Relaxed surfaces of TiPt8 (I4/mmm)

Miller indices refer to the conventional cell with roughly a = 8.3 Å, c = 3.9 Å. A slab's termination, or an adsorbate's site, needn't be the most stable one. Unless it was free, the lattice is the bulk crystal's, which may come from another functional.

A (301) slab with O added as an adsorbate (1 O, 32 Pt and 4 Ti atoms), relaxed in RPBE with the first 18 atoms held:
37
Lattice="8.4353 0 0 4.1982 7.3164 0 0 0 21.6589" pbc="T T F"
Pt 5.577 1.614 6.092
Pt 8.442 1.586 6.122
Pt 4.175 4.034 6.092
Pt 5.577 6.533 6.122
Pt 11.247 6.513 6.136
Pt 9.842 4.043 6.18
Pt 6.996 4.052 6.17
Pt 8.405 6.524 6.18
Ti 2.813 1.629 6.254
Pt 2.755 0.017 8.374
Pt 1.386 2.381 8.374
Pt 4.197 2.431 8.366
Ti 12.627 7.312 8.371
Pt 7.045 2.405 8.47
Pt 5.592 4.914 8.47
Pt 8.428 4.881 8.516
Pt 11.244 4.929 8.468
Pt 9.871 7.3 8.468
Pt 1.402 0.812 10.633
Pt 4.235 0.78 10.683
Pt 7.026 0.776 10.678
Pt 2.784 3.285 10.683
Pt 4.17 5.708 10.678
Pt 5.648 3.271 10.801
Pt 8.431 3.318 10.791
Pt 7.074 5.661 10.791
Ti 9.815 5.684 10.784
Pt 2.824 1.635 12.982
Pt 5.638 1.637 13.03
Pt 8.431 1.634 12.96
Pt 4.226 4.075 13.03
Pt 9.842 4.108 13.007
Pt 5.613 6.499 12.96
Pt 8.461 6.492 13.007
Pt 11.22 6.498 12.98
Ti 7.031 4.072 13.52
O 7.04 4.077 15.152

A (301) slab with O added as an adsorbate (1 O, 32 Pt and 4 Ti atoms), relaxed in RPBE with the first 18 atoms held:
37
Lattice="8.4353 0 0 4.1982 7.3164 0 0 0 21.6589" pbc="T T F"
Pt 5.577 1.614 6.092
Pt 8.442 1.586 6.122
Pt 4.175 4.034 6.092
Pt 5.577 6.533 6.122
Pt 11.247 6.513 6.136
Pt 9.842 4.043 6.18
Pt 6.996 4.052 6.17
Pt 8.405 6.524 6.18
Ti 2.813 1.629 6.254
Pt 2.755 0.017 8.374
Pt 1.386 2.381 8.374
Pt 4.197 2.431 8.366
Ti 12.627 7.312 8.371
Pt 7.045 2.405 8.47
Pt 5.592 4.914 8.47
Pt 8.428 4.881 8.516
Pt 11.244 4.929 8.468
Pt 9.871 7.3 8.468
Pt 1.393 0.808 10.676
Pt 4.224 0.802 10.683
Pt 7.018 0.795 10.685
Pt 2.797 3.323 10.729
Pt 4.158 5.743 10.683
Pt 5.64 3.291 10.789
Pt 8.449 3.322 10.762
Pt 7.069 5.678 10.781
Ti 9.819 5.708 10.783
Pt 2.764 1.69 13.011
Pt 5.6 1.669 13.035
Pt 8.36 1.714 12.993
Pt 8.433 6.531 13.01
Pt 11.161 6.547 12.994
Pt 5.605 6.619 12.993
Pt 4.12 4.068 13.073
Ti 6.96 4.112 13.076
Pt 9.744 4.146 13.052
O 5.769 4.84 14.275

A (301) slab (32 Pt and 4 Ti atoms), relaxed in RPBE with the first 18 atoms held:
36
Lattice="8.4353 0 0 4.1982 7.3164 0 0 0 21.6589" pbc="T T F"
Pt 5.577 1.614 6.092
Pt 8.442 1.586 6.122
Pt 4.175 4.034 6.092
Pt 5.577 6.533 6.122
Pt 11.247 6.513 6.136
Pt 9.842 4.043 6.18
Pt 6.996 4.052 6.17
Pt 8.405 6.524 6.18
Ti 2.813 1.629 6.254
Pt 2.755 0.017 8.374
Pt 1.386 2.381 8.374
Pt 4.197 2.431 8.366
Ti 12.627 7.312 8.371
Pt 7.045 2.405 8.47
Pt 5.592 4.914 8.47
Pt 8.428 4.881 8.516
Pt 11.244 4.929 8.468
Pt 9.871 7.3 8.468
Pt 1.405 0.814 10.649
Pt 4.243 0.782 10.7
Pt 7.027 0.77 10.699
Pt 2.79 3.291 10.7
Pt 4.166 5.712 10.699
Pt 5.637 3.264 10.795
Pt 8.449 3.317 10.788
Pt 7.082 5.678 10.788
Ti 9.843 5.7 10.795
Ti 7.027 4.07 12.91
Pt 2.837 1.643 13.002
Pt 8.435 1.657 12.992
Pt 9.826 4.113 13.045
Pt 5.635 6.491 12.992
Pt 8.458 6.475 13.045
Pt 11.227 6.502 13.023
Pt 5.665 1.667 13.07
Pt 4.265 4.084 13.07

A (301) slab with CO added as an adsorbate (1 C, 1 O, 32 Pt and 4 Ti atoms), relaxed in RPBE with the first 18 atoms held:
38
Lattice="8.4353 0 0 4.1982 7.3164 0 0 0 21.6589" pbc="T T F"
Pt 5.577 1.614 6.092
Pt 8.442 1.586 6.122
Pt 4.175 4.034 6.092
Pt 5.577 6.533 6.122
Pt 11.247 6.513 6.136
Pt 9.842 4.043 6.18
Pt 6.996 4.052 6.17
Pt 8.405 6.524 6.18
Ti 2.813 1.629 6.254
Pt 2.755 0.017 8.374
Pt 1.386 2.381 8.374
Pt 4.197 2.431 8.366
Ti 12.627 7.312 8.371
Pt 7.045 2.405 8.47
Pt 5.592 4.914 8.47
Pt 8.428 4.881 8.516
Pt 11.244 4.929 8.468
Pt 9.871 7.3 8.468
Pt 1.414 0.802 10.685
Pt 4.236 0.797 10.699
Pt 7.023 0.795 10.693
Pt 2.806 3.312 10.72
Pt 4.158 5.743 10.704
Pt 5.619 3.298 10.806
Pt 8.445 3.33 10.769
Pt 7.056 5.693 10.802
Ti 9.836 5.716 10.782
Ti 7.097 4.048 12.89
Pt 2.835 1.681 13.013
Pt 8.42 1.69 12.987
Pt 9.805 4.14 13.042
Pt 8.44 6.501 13.047
Pt 11.168 6.561 13.01
Pt 5.651 1.701 13.066
Pt 5.629 6.534 13.126
Pt 4.232 4.107 13.229
C 5.059 5.305 14.636
O 5.134 5.301 15.817

A (301) slab with CO added as an adsorbate (1 C, 1 O, 32 Pt and 4 Ti atoms), relaxed in RPBE with the first 18 atoms held:
38
Lattice="8.4353 0 0 4.1982 7.3164 0 0 0 21.6589" pbc="T T F"
Pt 5.577 1.614 6.092
Pt 8.442 1.586 6.122
Pt 4.175 4.034 6.092
Pt 5.577 6.533 6.122
Pt 11.247 6.513 6.136
Pt 9.842 4.043 6.18
Pt 6.996 4.052 6.17
Pt 8.405 6.524 6.18
Ti 2.813 1.629 6.254
Pt 2.755 0.017 8.374
Pt 1.386 2.381 8.374
Pt 4.197 2.431 8.366
Ti 12.627 7.312 8.371
Pt 7.045 2.405 8.47
Pt 5.592 4.914 8.47
Pt 8.428 4.881 8.516
Pt 11.244 4.929 8.468
Pt 9.871 7.3 8.468
Pt 1.413 0.818 10.667
Pt 4.241 0.787 10.697
Pt 7.015 0.773 10.716
Pt 2.793 3.286 10.697
Pt 4.162 5.7 10.716
Pt 5.634 3.263 10.806
Pt 8.447 3.307 10.78
Pt 7.072 5.681 10.78
Ti 9.841 5.699 10.784
Ti 7.079 4.1 12.899
Pt 8.423 1.654 12.999
Pt 9.803 4.12 13.039
Pt 5.627 6.482 12.999
Pt 8.452 6.452 13.039
Pt 11.229 6.503 13.038
Pt 2.807 1.626 13.078
Pt 5.68 1.647 13.172
Pt 4.255 4.107 13.172
C 4.214 2.44 14.465
O 4.162 2.409 15.658

A (301) slab with CO added as an adsorbate (1 C, 1 O, 32 Pt and 4 Ti atoms), relaxed in RPBE with the first 18 atoms held:
38
Lattice="8.4353 0 0 4.1982 7.3164 0 0 0 21.6589" pbc="T T F"
Pt 5.577 1.614 6.092
Pt 8.442 1.586 6.122
Pt 4.175 4.034 6.092
Pt 5.577 6.533 6.122
Pt 11.247 6.513 6.136
Pt 9.842 4.043 6.18
Pt 6.996 4.052 6.17
Pt 8.405 6.524 6.18
Ti 2.813 1.629 6.254
Pt 2.755 0.017 8.374
Pt 1.386 2.381 8.374
Pt 4.197 2.431 8.366
Ti 12.627 7.312 8.371
Pt 7.045 2.405 8.47
Pt 5.592 4.914 8.47
Pt 8.428 4.881 8.516
Pt 11.244 4.929 8.468
Pt 9.871 7.3 8.468
Pt 1.399 0.814 10.639
Pt 4.237 0.797 10.694
Pt 7.022 0.778 10.688
Pt 2.797 3.305 10.732
Pt 4.152 5.717 10.73
Pt 5.597 3.311 10.843
Pt 8.435 3.309 10.771
Pt 7.075 5.686 10.783
Ti 9.829 5.707 10.782
Ti 7.091 4.076 12.896
Pt 2.809 1.619 13.002
Pt 8.425 1.663 12.992
Pt 9.774 4.129 13.039
Pt 5.626 6.523 12.981
Pt 11.193 6.538 13.019
Pt 5.666 1.64 13.059
Pt 8.433 6.486 13.054
Pt 4.261 4.058 13.256
C 4.214 4.159 15.105
O 4.202 4.194 16.261
